Relaxed point defects in LaBiOSe2 (P4/nmm)

Each is one defect in a periodic cell, named by the atoms that it adds and removes. Nearby atoms may have rearranged, and its site needn't be the most stable one. Unless it was free, the lattice is the bulk crystal's, which may come from another functional.

One interstitial Bi atom (Bi17La16O16Se32, charge +5), relaxed in r2SCAN+rVV10:
81
Lattice="8.2461 8.2461 0 -8.2461 8.2461 0 0 0 14.6289" pbc="T T T"
La -7.29 9.113 0.798
La -3.002 13.359 0.991
La -3.079 5.09 1.116
La 1.023 5.107 1.058
La -3.043 9.193 1.076
La 1.018 9.219 1.115
La 5.19 9.19 1.07
La 1.032 13.318 1.081
Se 3.148 11.218 2.633
Se -1.01 15.401 2.592
Se -1.009 7.128 2.689
Se -1.062 11.285 2.668
Se -5.373 7.639 2.948
Se -0.519 2.801 2.99
Se 3.136 6.86 2.998
Se 3.314 4.485 3.27
Bi -6.288 10.2 3.783
Bi 3.101 11.304 5.247
Bi -0.965 15.449 5.179
Bi -0.969 7.262 5.3
Bi -0.948 11.349 5.269
Se -3.157 5.13 5.423
Bi -5.052 7.156 5.735
Se 0.935 9.3 5.725
Se 5.093 9.284 5.658
Se 0.974 13.437 5.668
Bi -1.034 3.192 5.844
Bi 3.163 7.3 5.825
Se -3.273 9.428 5.76
Se 0.89 5.207 5.953
Se 0.913 0.997 6.112
Se 5.213 5.356 6.213
Bi 3.338 3.399 6.354
Se 3.057 11.34 8.639
Se -1.084 7.217 8.694
Se -1.077 11.353 8.717
Se -1.053 3.096 8.799
Se -5.174 7.227 8.769
Se 7.227 7.282 8.76
Se 3.055 7.225 8.858
Se 3.109 3.163 9.115
Bi 1.032 13.329 9.142
Bi -3.138 5.131 9.184
Bi -2.996 9.238 9.235
Bi 1.016 9.308 9.197
Bi 5.114 9.275 9.179
Bi 0.949 5.241 9.273
Bi -7.24 9.205 9.332
Bi -2.936 13.455 9.359
Se -3.091 5.09 11.782
Se -3.083 9.212 11.832
Se 1.046 9.218 11.803
Se 5.148 9.242 11.779
Se 1.07 13.318 11.752
Se 1.022 5.101 11.869
Se -7.191 9.227 11.906
Se -3.096 13.32 11.938
La -1.047 15.353 13.181
La -1.057 3.068 13.276
La -5.101 7.111 13.283
La -1.016 7.154 13.314
La 3.089 7.168 13.32
La -5.125 11.289 13.332
La -0.994 11.251 13.284
La 3.107 11.263 13.345
O 7.163 9.201 14.407
O 1.038 15.322 14.409
O 1.033 3.039 14.526
O 3.099 5.105 14.548
O 5.181 7.177 14.494
O -5.12 9.203 14.535
O -1.013 9.206 14.533
O 1.049 11.262 14.537
O -0.965 13.324 14.465
O -1.055 5.084 14.556
O -3.081 7.137 14.569
O 1.034 7.169 14.551
O 3.113 9.195 14.589
O -3.076 11.252 14.561
O 5.189 11.283 14.578
O 3.129 13.344 14.575

One interstitial Bi atom (Bi17La16O16Se32, charge +3), loosely relaxed in r2SCAN+rVV10:
81
Lattice="8.2461 8.2461 0 -8.2461 8.2461 0 0 0 14.6289" pbc="T T T"
La 1.03 1.077 0.649
La 1.032 5.149 1.143
La -3.087 5.145 1.172
La -3.095 9.276 1.152
La 1.031 9.273 1.197
La 5.159 9.277 1.154
La -3.096 13.39 1.174
La 1.032 13.405 1.164
Se -1.047 7.181 2.723
Se 3.113 7.186 2.724
Se -1.046 11.345 2.734
Se 3.115 11.347 2.735
Se -0.952 2.988 2.862
Se -5.183 7.227 2.948
Se -5.222 11.235 2.864
Se -0.99 15.474 2.949
Bi -7.207 9.087 3.657
Bi -0.991 7.226 5.333
Bi 3.054 7.224 5.335
Bi -0.987 11.304 5.345
Bi 3.052 11.306 5.346
Bi -1.1 3.144 5.581
Bi -5.081 11.393 5.585
Bi -5.017 7.092 5.739
Bi 7.083 7.095 5.738
Se -3.069 5.119 5.848
Se 1.036 5.121 5.806
Se -3.088 9.258 5.832
Se 1.037 9.26 5.79
Se 5.16 9.258 5.827
Se -3.104 13.363 5.842
Se 1.036 13.397 5.838
Se -7.215 9.242 6.306
Se -1.043 7.199 8.748
Se -1.037 3.066 8.836
Se 3.078 7.201 8.75
Se -5.173 11.31 8.826
Se -1.042 11.334 8.754
Se 3.079 11.332 8.754
Se -5.159 7.205 8.855
Se 7.196 7.203 8.858
Bi -3.077 5.141 9.235
Bi 5.138 5.138 9.234
Bi 1.029 5.193 9.209
Bi -3.029 9.276 9.226
Bi 1.031 9.268 9.248
Bi 5.088 9.276 9.225
Bi 1.03 13.337 9.234
Bi 1.03 1.04 9.393
Se 1.031 5.184 11.829
Se -3.067 9.276 11.847
Se 5.125 9.274 11.846
Se -3.099 5.16 11.854
Se 5.161 5.161 11.853
Se 1.032 9.278 11.867
Se 1.029 13.38 11.855
Se -7.215 9.275 11.961
La -1.106 3.164 13.275
La -5.095 7.154 13.31
La -5.078 11.41 13.276
La -1.089 15.4 13.31
La -1.023 7.227 13.389
La 3.086 7.227 13.39
La -1.017 11.331 13.394
La 3.079 11.33 13.394
O 1.031 3.176 14.428
O -5.086 9.288 14.459
O 7.146 9.287 14.457
O 1.032 15.41 14.488
O -3.09 3.105 14.605
O -1.046 5.148 14.602
O 3.109 5.148 14.604
O -5.142 5.159 14.621
O -3.098 7.2 14.616
O 1.032 7.21 14.611
O 5.161 7.2 14.618
O -1.033 9.276 14.617
O 3.096 9.276 14.618
O 1.032 11.342 14.623
O -3.093 11.352 14.605
O -1.041 13.405 14.622

One interstitial Bi atom (Bi17La16O16Se32, charge +4, atomic moments summing to 0.7 μB), relaxed in r2SCAN+rVV10:
81
Lattice="8.2461 8.2461 0 -8.2461 8.2461 0 0 0 14.6289" pbc="T T T"
La -7.291 9.098 0.793
La -3.005 13.363 1.034
La -3.074 5.103 1.131
La 1.009 5.122 1.058
La -3.036 9.191 1.088
La 1.03 9.224 1.13
La 5.197 9.202 1.087
La 1.05 13.325 1.098
Se -0.973 15.437 2.62
Se -0.998 7.148 2.706
Se 3.164 11.233 2.656
Se -1.049 11.295 2.682
Se -5.227 7.466 2.872
Se -0.708 2.971 2.951
Se 3.169 6.917 2.951
Se 3.195 4.457 3.3
Bi 1.836 1.924 3.645
Bi -0.962 15.444 5.223
Bi -0.979 7.269 5.319
Bi -0.942 11.343 5.291
Bi 3.119 11.308 5.275
Se -3.155 5.131 5.642
Bi -5.062 7.181 5.585
Bi -1.04 3.213 5.732
Se 0.958 9.291 5.744
Se 5.104 9.283 5.716
Se 0.983 13.428 5.689
Bi 3.172 7.285 5.765
Se -3.219 9.387 5.779
Se 0.942 1.012 6.034
Se 0.898 5.218 6.005
Bi 3.313 3.372 6.168
Se 5.23 5.333 6.162
Se -1.095 7.211 8.733
Se -1.085 11.342 8.731
Se 3.043 11.33 8.666
Se -1.073 3.092 8.802
Se -5.2 7.225 8.764
Se 3.043 7.22 8.831
Se 7.204 7.265 8.781
Se 3.074 3.137 9.021
Bi -3.122 5.137 9.184
Bi -3.018 9.236 9.223
Bi 1.03 9.298 9.205
Bi 5.135 9.27 9.183
Bi 1.051 13.34 9.151
Bi 0.97 5.203 9.271
Bi -7.22 9.211 9.312
Bi -2.968 13.424 9.32
Se -3.085 5.09 11.797
Se -3.081 9.226 11.838
Se 1.055 9.226 11.819
Se 5.146 9.235 11.795
Se 1.067 13.312 11.768
Se 1.035 5.103 11.882
Se -7.192 9.227 11.899
Se -3.1 13.319 11.921
La -1.055 15.342 13.19
La -1.056 3.071 13.28
La -5.091 7.112 13.28
La -1.014 7.164 13.309
La 3.099 7.168 13.337
La -5.122 11.293 13.347
La -0.994 11.26 13.306
La 3.115 11.267 13.354
O 7.162 9.197 14.408
O 1.041 15.316 14.405
O 1.031 3.038 14.545
O -1.054 5.097 14.55
O 5.186 7.169 14.516
O -5.117 9.201 14.545
O -1.005 9.213 14.545
O -0.972 13.327 14.493
O 3.106 5.106 14.57
O -3.07 7.145 14.563
O 1.037 7.181 14.556
O 3.12 9.2 14.603
O -3.076 11.262 14.584
O 1.058 11.268 14.555
O 5.193 11.286 14.584
O 3.135 13.347 14.576

One interstitial Bi atom (Bi17La16O16Se32, charge +2, atomic moments summing to 0.7 μB), loosely relaxed in r2SCAN+rVV10:
81
Lattice="8.2461 8.2461 0 -8.2461 8.2461 0 0 0 14.6289" pbc="T T T"
La 1.03 1.061 0.66
La -3.089 5.144 1.172
La 1.032 5.143 1.153
La -3.097 9.273 1.159
La 1.031 9.271 1.2
La 5.161 9.273 1.158
La -3.094 13.39 1.173
La 1.032 13.403 1.163
Se -1.047 7.177 2.725
Se 3.113 7.184 2.725
Se 3.113 11.349 2.728
Se -1.043 11.35 2.73
Se -0.963 2.995 2.858
Se -5.169 7.221 2.919
Se -5.21 11.248 2.863
Se -0.995 15.48 2.915
Bi -7.2 9.141 3.675
Bi -1.012 7.226 5.349
Bi 3.069 7.225 5.348
Bi -1.008 11.303 5.354
Bi 3.064 11.306 5.352
Bi -1.102 3.152 5.612
Bi -5.09 11.395 5.617
Bi -5.052 7.112 5.726
Bi 7.103 7.11 5.719
Se 1.031 5.166 5.805
Se -3.131 9.262 5.848
Se 1.034 9.258 5.806
Se 5.19 9.264 5.845
Se 1.028 13.357 5.822
Se -3.088 5.131 5.857
Se -3.101 13.366 5.852
Se 1.004 1.021 6.352
Se -1.032 3.078 8.84
Se -1.044 7.206 8.755
Se 3.087 7.208 8.751
Se -5.167 11.323 8.835
Se -1.043 11.328 8.759
Se 3.086 11.324 8.758
Se -1.04 15.443 8.848
Se -5.159 7.198 8.851
Bi -3.072 5.139 9.219
Bi 1.037 5.188 9.196
Bi -3.03 9.272 9.21
Bi 1.039 9.269 9.233
Bi 5.106 9.272 9.209
Bi 1.037 13.341 9.21
Bi -3.098 13.387 9.218
Bi -7.202 9.271 9.391
Se 1.032 5.179 11.826
Se -3.066 9.272 11.841
Se 5.121 9.273 11.838
Se 1.03 13.377 11.84
Se -3.094 5.154 11.851
Se 1.03 9.274 11.861
Se -3.089 13.401 11.85
Se 1.026 1.029 11.969
La -1.101 3.157 13.283
La -5.094 7.151 13.307
La -5.083 11.402 13.286
La -1.09 15.398 13.305
La -1.022 7.221 13.391
La 3.085 7.221 13.391
La -1.019 11.329 13.393
La 3.081 11.328 13.393
O 1.032 3.17 14.44
O -5.082 9.28 14.465
O 7.144 9.281 14.459
O 1.032 15.4 14.479
O -3.09 3.102 14.604
O -1.044 5.145 14.605
O 3.108 5.145 14.606
O -5.141 5.156 14.615
O -3.096 7.197 14.612
O 1.032 7.206 14.61
O 5.159 7.197 14.611
O -1.032 9.274 14.616
O 3.095 9.273 14.616
O -3.093 11.349 14.605
O 1.031 11.339 14.616
O -1.042 13.402 14.615

O in place of one La atom (Bi16La15O17Se32, charge -1), loosely relaxed in r2SCAN+rVV10:
80
Lattice="8.2461 8.2461 0 -8.2461 8.2461 0 0 0 14.6289" pbc="T T T"
O -1.07 5.178 0.004
O 3.121 5.198 0.007
O -3.08 7.185 0.013
O 5.155 7.251 0.033
O 3.054 9.277 0.004
O 5.154 11.305 0.033
O -3.079 11.371 0.013
O -1.069 13.378 0.005
O 3.12 13.357 0.008
O -1.018 1.037 0.168
La 1.047 5.13 1.183
La -3.115 5.157 1.212
La 5.133 5.152 1.213
La -3.17 9.278 1.193
La 0.988 9.277 1.19
La 1.046 13.425 1.186
La 5.037 9.277 1.287
O -0.743 1.038 1.649
Se 3.08 3.095 2.707
Se -5.169 7.219 2.708
Se -0.959 3.105 2.751
Se -1.03 7.178 2.754
Se 3.066 7.219 2.774
Se 3.066 11.33 2.773
Se -1.023 11.373 2.753
Se -0.966 15.442 2.761
Bi -5.086 7.195 5.285
Bi -5.086 11.355 5.285
Bi -1 7.209 5.384
Bi 3.114 7.214 5.401
Bi -1.001 11.343 5.382
Bi 3.115 11.336 5.401
Bi -0.95 3.054 5.461
Bi -0.951 15.489 5.458
Se -3.077 5.136 5.807
Se 1.036 5.153 5.792
Se 5.167 5.169 5.815
Se -3.086 9.276 5.768
Se 1.032 9.277 5.818
Se 5.186 9.276 5.799
Se 1.038 13.396 5.795
Se 1.015 1.029 5.859
Se -1.045 3.089 8.774
Se 3.077 3.098 8.814
Se -5.168 7.21 8.814
Se -1.049 7.215 8.773
Se 3.087 7.228 8.811
Se 7.201 7.219 8.78
Se -1.049 11.34 8.774
Se 3.085 11.327 8.812
Bi 1.054 5.176 9.222
Bi -3.075 9.278 9.219
Bi 1.053 13.38 9.224
Bi -3.085 5.172 9.254
Bi -7.185 9.277 9.27
Bi 1.035 9.278 9.255
Bi 5.188 9.278 9.293
Bi -3.084 13.384 9.255
Se 1.025 5.188 11.833
Se -3.082 9.277 11.823
Se 1.028 13.369 11.834
Se 0.977 1.027 11.889
Se -3.095 5.146 11.876
Se 5.154 5.165 11.877
Se 1.036 9.278 11.873
Se 5.206 9.277 11.927
La -1.06 7.223 13.424
La 3.097 7.212 13.428
La -1.059 11.333 13.425
La 3.097 11.343 13.429
La 3.047 3.048 13.45
La -0.979 3.162 13.452
La -5.2 7.262 13.453
La -0.978 15.396 13.456
O 1.008 3.327 14.452
O -4.949 9.279 14.452
O 1.008 15.229 14.456
O 1.019 7.221 14.616
O -1.053 9.278 14.625
O 1.02 11.333 14.617

O in place of one La atom (Bi16La15O17Se32, charge -3), loosely relaxed in r2SCAN+rVV10:
80
Lattice="8.2461 8.2461 0 -8.2461 8.2461 0 0 0 14.6289" pbc="T T T"
O 1.076 7.222 0.044
O 3.142 9.277 0.028
O 1.076 11.333 0.047
O -3.066 3.166 0.108
O -5.093 5.136 0.082
O -1.015 5.209 0.076
O 3.154 5.173 0.081
O 5.182 7.143 0.111
O -3.037 7.202 0.073
O -0.996 9.277 0.061
O -3.035 11.354 0.073
O -1.012 13.346 0.082
O -0.887 1.032 0.182
La 1.072 9.277 1.238
La 5.226 9.278 1.221
La 1.073 5.109 1.255
La -3.057 5.167 1.302
La -3.127 9.278 1.255
La -3.057 13.384 1.304
La 1.074 13.444 1.264
Se -0.977 3.082 2.765
Se -5.143 7.232 2.779
Se -0.981 7.231 2.802
Se 3.117 7.236 2.778
Se -5.143 11.325 2.775
Se -0.981 11.317 2.807
Se 3.119 11.316 2.786
Se -0.985 15.463 2.776
Bi -0.986 3.086 5.338
Bi -0.99 15.46 5.349
Bi -5.137 7.224 5.356
Bi -1.008 7.213 5.417
Bi 3.12 7.208 5.397
Bi -5.137 11.323 5.353
Bi -1.008 11.336 5.421
Bi 3.119 11.341 5.403
Se 5.14 9.277 5.746
Se 1.026 5.157 5.821
Se -3.096 9.272 5.836
Se 1.025 13.394 5.828
Se 1.026 1.028 5.898
Se -3.099 5.149 5.888
Se 5.147 5.153 5.891
Se 1.025 9.274 5.877
Se 3.023 7.19 8.738
Se 3.022 11.36 8.737
Se -1.082 7.216 8.824
Se -1.081 11.341 8.822
Se -1.077 3.099 8.866
Se 3.052 3.093 8.854
Se -5.195 7.217 8.854
Se 7.168 7.213 8.876
Bi 5.12 9.279 9.089
Bi 1.042 5.147 9.245
Bi 1.042 13.413 9.244
Bi -3.069 5.146 9.303
Bi -7.186 9.28 9.295
Bi -3.061 9.281 9.277
Bi 1.066 9.278 9.321
Bi -3.068 13.412 9.304
Se 4.81 9.279 11.628
Se -3.067 5.178 11.925
Se 1.077 5.21 11.86
Se -7.185 9.277 11.908
Se -3.047 9.283 11.884
Se 1.012 9.276 11.932
Se -3.061 13.387 11.928
Se 1.069 13.353 11.86
La -0.929 3.162 13.469
La -1.013 7.219 13.5
La 3.158 7.188 13.505
La -5.158 7.255 13.52
La -5.158 11.301 13.517
La -1.011 11.337 13.502
La 3.155 11.369 13.504
La -0.924 15.395 13.479
O 6.331 9.278 13.598
O 1.064 3.345 14.493
O -4.915 9.278 14.515
O 1.065 15.212 14.504

O in place of one La atom (Bi16La15O17Se32, charge -2, atomic moments summing to 0.8 μB), loosely relaxed in r2SCAN+rVV10:
80
Lattice="8.2461 8.2461 0 -8.2461 8.2461 0 0 0 14.6289" pbc="T T T"
O -3.039 3.083 0.038
O -5.112 5.119 0.035
O -1.054 5.204 0.007
O 3.132 5.194 0.034
O -3.065 7.201 0.024
O 1.046 7.233 0.01
O 5.206 7.231 0.037
O -1.02 9.279 0.016
O 3.115 9.279 0.039
O 1.046 11.327 0.008
O -3.066 11.359 0.025
O -1.055 13.356 0.006
O -0.586 1.036 1.188
La 1.042 5.121 1.21
La -3.089 5.174 1.237
La -3.157 9.28 1.217
La 1.035 9.28 1.222
La -3.091 13.387 1.236
La 1.041 13.437 1.208
La 5.185 9.28 1.273
Se 3.066 3.07 2.707
Se -5.181 7.237 2.705
Se -1.046 3.185 2.802
Se -1.019 7.23 2.764
Se 3.112 7.235 2.777
Se -1.019 11.331 2.762
Se 3.107 11.331 2.775
Se -1.043 15.375 2.801
Bi -5.138 7.223 5.279
Bi -5.141 11.329 5.282
Bi -0.991 3.111 5.402
Bi -1.007 7.218 5.384
Bi 3.148 7.216 5.404
Bi -1.005 11.331 5.382
Bi 3.146 11.332 5.402
Bi -0.992 15.439 5.401
Se -3.156 5.149 5.849
Se 0.98 5.165 5.816
Se -3.162 9.276 5.772
Se 0.968 9.267 5.835
Se 5.108 9.273 5.834
Se 0.978 13.379 5.808
Se 0.97 1.022 5.859
Se 5.092 5.145 5.852
Se 3.018 3.097 8.81
Se -5.231 7.205 8.802
Se -1.11 7.209 8.807
Se 3.026 7.226 8.825
Se -1.108 11.33 8.803
Se 3.019 11.318 8.809
Se -1.111 3.1 8.877
Se 7.136 7.209 8.876
Bi 1.084 5.172 9.227
Bi -3.06 9.274 9.227
Bi 1.082 13.379 9.219
Bi -3.057 5.167 9.259
Bi -7.153 9.276 9.257
Bi 1.076 9.275 9.276
Bi 5.221 9.277 9.299
Bi -3.053 13.383 9.259
Se 1.061 5.24 11.842
Se -3.061 9.275 11.839
Se 1.06 13.319 11.835
Se 1.022 1.031 11.872
Se -3.095 5.189 11.889
Se 1.078 9.282 11.899
Se 5.199 9.278 11.921
Se -3.097 13.368 11.889
La -0.969 3.226 13.368
La -1.036 7.242 13.446
La -1.037 11.317 13.444
La -0.97 15.333 13.366
La 3.132 7.216 13.468
La -5.196 7.265 13.468
La -5.196 11.293 13.467
La 3.133 11.343 13.468
O 0.996 3.34 14.439
O 0.995 15.218 14.437
O -1.011 1.033 14.455
O -4.957 9.279 14.482

O in place of one Bi atom (Bi15La16O17Se32, charge -1), loosely relaxed in r2SCAN+rVV10:
80
Lattice="8.2461 8.2461 0 -8.2461 8.2461 0 0 0 14.6289" pbc="T T T"
La 0.983 1.001 1.176
La -3.134 5.125 1.201
La 0.976 5.109 1.172
La 5.096 5.114 1.189
La -3.155 9.243 1.169
La 0.981 9.246 1.19
La 5.111 9.253 1.189
La 0.991 13.372 1.187
Se 3.039 3.061 2.722
Se -5.208 7.2 2.749
Se -1.079 7.198 2.722
Se 3.047 7.186 2.74
Se 7.17 7.197 2.74
Se -1.084 11.317 2.742
Se 3.042 11.31 2.736
Se -1.067 3.052 2.756
Bi -1.041 3.092 5.42
Bi 3.038 3.082 5.366
Bi -1.072 7.218 5.358
Bi 3.061 7.224 5.385
Bi 7.216 7.249 5.36
Bi -5.204 7.254 5.41
Bi 3.064 11.348 5.372
Bi -1.068 11.357 5.387
Se -2.975 5.173 5.772
Se 1.148 5.182 5.802
Se -2.977 9.303 5.796
Se 1.146 9.301 5.806
Se 5.287 9.293 5.826
Se 1.15 13.422 5.823
Se -2.942 13.461 5.81
Se -7.074 9.329 5.973
Se -0.944 3.146 8.76
Se -5.067 7.234 8.769
Se -0.947 7.267 8.778
Se 3.24 7.278 8.814
Se -0.913 11.367 8.828
Se 3.19 11.37 8.794
Se -4.964 11.508 8.794
Bi 0.954 5.091 9.222
Bi -3.058 5.167 9.158
Bi 5.136 5.193 9.248
Bi -3.201 9.282 9.227
Bi 0.996 9.295 9.238
Bi 5.199 9.365 9.249
Bi 1.107 13.51 9.269
Se -0.587 15.853 9.377
O 0.562 0.677 9.96
Se 0.896 0.901 11.783
Se -3.123 5.131 11.841
Se 0.981 5.129 11.872
Se 5.102 5.126 11.893
Se 0.978 9.25 11.884
Se -3.142 9.253 11.869
Se 5.082 9.271 11.894
Se 1.028 13.332 11.906
La -1.099 3.064 13.363
La 3.051 3.072 13.352
La -5.195 7.16 13.366
La -1.083 7.179 13.384
La 3.041 7.189 13.393
La 7.155 7.173 13.386
La -1.075 11.305 13.394
La 3.054 11.31 13.395
O -5.226 9.246 14.548
O 0.981 3.039 14.553
O -1.079 5.123 14.611
O 3.039 5.112 14.603
O -3.141 7.186 14.609
O 0.982 7.183 14.612
O 5.099 7.181 14.626
O -1.084 9.249 14.612
O 3.045 9.246 14.62
O 7.168 9.242 14.606
O -3.152 11.306 14.601
O 0.984 11.309 14.619
O 5.109 11.313 14.623
O -1.082 13.363 14.625
O 3.053 13.37 14.624
O 0.98 15.433 14.602

O in place of one Bi atom (Bi15La16O17Se32, charge -3), loosely relaxed in r2SCAN+rVV10:
80
Lattice="8.2461 8.2461 0 -8.2461 8.2461 0 0 0 14.6289" pbc="T T T"
O -3.12 3.146 0.007
O -5.137 9.311 0.047
O 3.055 9.318 0
O 7.162 9.317 0.019
O 0.995 15.474 0
O 1.011 3.17 0.055
La 1.004 1.065 1.138
La 5.141 5.198 1.121
La -3.117 5.199 1.177
La 1.015 5.195 1.208
La -3.11 9.313 1.2
La 1.007 9.316 1.185
La 5.131 9.318 1.172
La 0.995 13.452 1.166
Se 7.19 7.254 2.706
Se -1.047 3.127 2.778
Se 3.089 3.134 2.762
Se -5.188 7.247 2.777
Se -1.041 7.256 2.76
Se 3.097 7.255 2.763
Se -1.044 11.39 2.752
Se 3.063 11.378 2.757
Bi 7.21 7.287 5.32
Bi -1.029 3.109 5.435
Bi 3.057 3.098 5.407
Bi -1.058 7.227 5.405
Bi 3.098 7.24 5.412
Bi -5.203 7.263 5.436
Bi -1.056 11.368 5.399
Bi 3.076 11.364 5.399
Se -2.986 5.161 5.779
Se 1.15 5.183 5.801
Se -2.993 9.274 5.784
Se 1.146 9.277 5.786
Se 5.27 9.3 5.815
Se -2.974 13.405 5.789
Se 1.111 13.409 5.841
Se -7.121 9.281 5.916
Se -0.778 15.169 8.659
Se -0.865 3.068 8.776
Se -5.071 7.144 8.759
Se -0.903 7.182 8.785
Se 3.331 7.203 8.817
Se -0.892 11.217 8.783
Se 3.293 11.21 8.754
Se -5.095 11.258 8.762
Bi 1.043 5 9.246
Bi -3.014 5.096 9.16
Bi -3.207 9.213 9.231
Bi 1.098 9.222 9.221
Bi -3.089 13.272 9.171
Bi 1.207 13.315 9.256
Bi 5.433 9.212 9.43
O 6.911 7.708 10.177
Se -3.103 5.185 11.844
Se 5.12 5.146 11.85
Se 1.01 5.205 11.889
Se -3.091 9.292 11.876
Se 1.02 9.307 11.87
Se 1.01 13.422 11.886
Se 1.045 1.114 11.975
Se 5.036 9.414 12.002
La -5.217 7.309 13.35
La 7.23 7.328 13.254
La -1.004 3.106 13.372
La 3.024 3.083 13.357
La -1.062 7.24 13.396
La 3.07 7.245 13.387
La -1.066 11.381 13.378
La 3.066 11.408 13.408
O -5.183 5.209 14.616
O -1.046 5.2 14.626
O 3.066 5.196 14.609
O -3.112 7.257 14.613
O 1.011 7.256 14.62
O 5.133 7.261 14.577
O -1.047 9.31 14.614
O -3.106 11.363 14.606
O 0.997 11.374 14.617
O -1.05 13.445 14.568

O in place of one Bi atom (Bi15La16O17Se32, charge -2, atomic moments summing to 0.6 μB), loosely relaxed in r2SCAN+rVV10:
80
Lattice="8.2461 8.2461 0 -8.2461 8.2461 0 0 0 14.6289" pbc="T T T"
O -3.128 3.148 0.018
O -1.057 5.199 0.006
O 3.053 9.316 0.005
La 1.001 1.065 1.171
La -3.123 5.197 1.208
La 1.009 5.182 1.196
La 5.137 5.199 1.156
La -3.129 9.313 1.182
La 0.999 9.315 1.193
La 5.131 9.316 1.176
La 0.99 13.459 1.163
Se 3.069 3.122 2.745
Se -1.051 7.252 2.748
Se 7.192 7.26 2.701
Se -1.05 11.384 2.742
Se -1.043 3.117 2.77
Se 3.085 7.249 2.757
Se -5.199 7.255 2.768
Se 3.057 11.377 2.754
Bi 7.205 7.286 5.326
Bi -1.031 3.099 5.434
Bi 3.046 3.091 5.403
Bi -1.059 7.23 5.395
Bi 3.087 7.238 5.409
Bi -5.209 7.264 5.441
Bi -1.055 11.363 5.391
Bi 3.07 11.36 5.4
Se -2.976 5.156 5.78
Se 1.154 5.176 5.808
Se -2.989 9.277 5.785
Se 1.15 9.277 5.793
Se 5.276 9.296 5.824
Se -2.961 13.412 5.779
Se 1.118 13.409 5.846
Se -7.105 9.287 5.937
Se -0.723 15.212 8.679
Se -0.846 3.052 8.848
Se -5.066 7.151 8.788
Se -0.902 7.18 8.795
Se 3.336 7.193 8.823
Se -0.879 11.21 8.792
Se 3.315 11.193 8.76
Se -5.081 11.26 8.794
Bi 1.054 5.027 9.24
Bi -3.018 5.087 9.16
Bi -3.195 9.211 9.219
Bi 1.098 9.22 9.22
Bi -3.074 13.285 9.157
Bi 1.209 13.296 9.247
Bi 5.427 9.212 9.421
O 7.027 7.776 10.194
Se -3.107 5.18 11.846
Se 5.131 5.165 11.842
Se 1.016 1.108 11.928
Se 1.012 5.195 11.891
Se -3.112 9.292 11.872
Se 1.012 9.309 11.874
Se 1.008 13.436 11.885
Se 5.039 9.409 12.003
La 7.174 7.278 13.277
La -1.068 3.149 13.384
La 3.078 3.145 13.36
La -5.172 7.245 13.358
La -1.061 7.245 13.394
La 3.061 7.253 13.388
La -1.064 11.377 13.376
La 3.055 11.397 13.409
O -1.063 1.072 14.61
O 1.009 3.134 14.611
O -5.184 5.205 14.624
O 3.067 5.193 14.613
O 1.005 7.249 14.623
O -7.253 7.257 14.578
O -3.12 7.251 14.618
O 5.126 7.255 14.592
O -5.181 9.313 14.59
O -1.06 9.311 14.614
O -3.114 11.37 14.608
O 0.991 11.379 14.62
O -1.06 13.446 14.578

Se in place of one La atom (Bi16La15O16Se33, charge +1), loosely relaxed in r2SCAN+rVV10:
80
Lattice="8.2461 8.2461 0 -8.2461 8.2461 0 0 0 14.6289" pbc="T T T"
O 1.028 7.198 0.056
O -1.049 9.274 0.059
O 3.106 9.274 0.06
O 1.028 11.349 0.054
Se 1.03 1.029 0.626
La -3.095 5.149 1.225
La 5.148 5.146 1.223
La 1.028 5.128 1.266
La -3.118 9.274 1.267
La 1.027 9.274 1.279
La 5.169 9.273 1.268
La 1.029 13.42 1.264
Se -1.057 3.105 2.722
Se 3.104 3.11 2.721
Se -5.144 7.19 2.721
Se 7.183 7.186 2.723
Se 3.091 11.341 2.75
Se -1.047 7.207 2.752
Se 3.09 7.204 2.752
Se -1.047 11.339 2.75
Bi -1.05 3.083 5.331
Bi 3.062 3.084 5.327
Bi -5.184 7.212 5.329
Bi 7.195 7.211 5.336
Bi -1.066 7.2 5.403
Bi 3.073 7.202 5.402
Bi -1.066 11.343 5.401
Bi 3.072 11.339 5.399
Se 1.055 5.155 5.84
Se -7.194 9.269 5.804
Se -3.069 9.271 5.839
Se 1.059 9.271 5.827
Se 5.178 9.273 5.838
Se 1.057 13.388 5.838
Se -3.071 5.152 5.892
Se -3.069 13.391 5.892
Se -1.055 3.092 8.845
Se 3.078 3.097 8.844
Se -5.167 7.205 8.842
Se -1.053 7.215 8.843
Se 3.067 7.215 8.845
Se 7.19 7.211 8.844
Se -1.053 11.334 8.843
Se 3.069 11.335 8.844
Bi -3.059 5.152 9.225
Bi -7.186 9.276 9.162
Bi -3.06 13.399 9.225
Bi 1.061 5.146 9.253
Bi -3.068 9.276 9.257
Bi 1.059 9.276 9.266
Bi 5.198 9.276 9.258
Bi 1.061 13.405 9.253
Se -7.211 9.275 11.796
Se -3.088 5.15 11.889
Se 1.033 5.16 11.915
Se -3.084 9.276 11.916
Se 1.035 9.274 11.92
Se 5.153 9.271 11.919
Se -3.089 13.398 11.889
Se 1.031 13.39 11.915
La -1.068 3.131 13.323
La 3.128 3.131 13.318
La -5.117 7.171 13.317
La -1.07 15.417 13.322
La -1.017 7.23 13.449
La 3.075 7.229 13.452
La -1.019 11.319 13.451
La 3.076 11.319 13.451
O -0.749 1.026 14.588
O 1.028 2.827 14.605
O -0.995 5.114 14.623
O 3.05 5.113 14.622
O -3.137 7.254 14.624
O 5.193 7.252 14.626
O -7.216 7.472 14.602
O -5.44 9.274 14.588
O -3.139 11.292 14.621
O 5.195 11.293 14.623
O -0.997 13.435 14.625
O 3.053 13.436 14.623
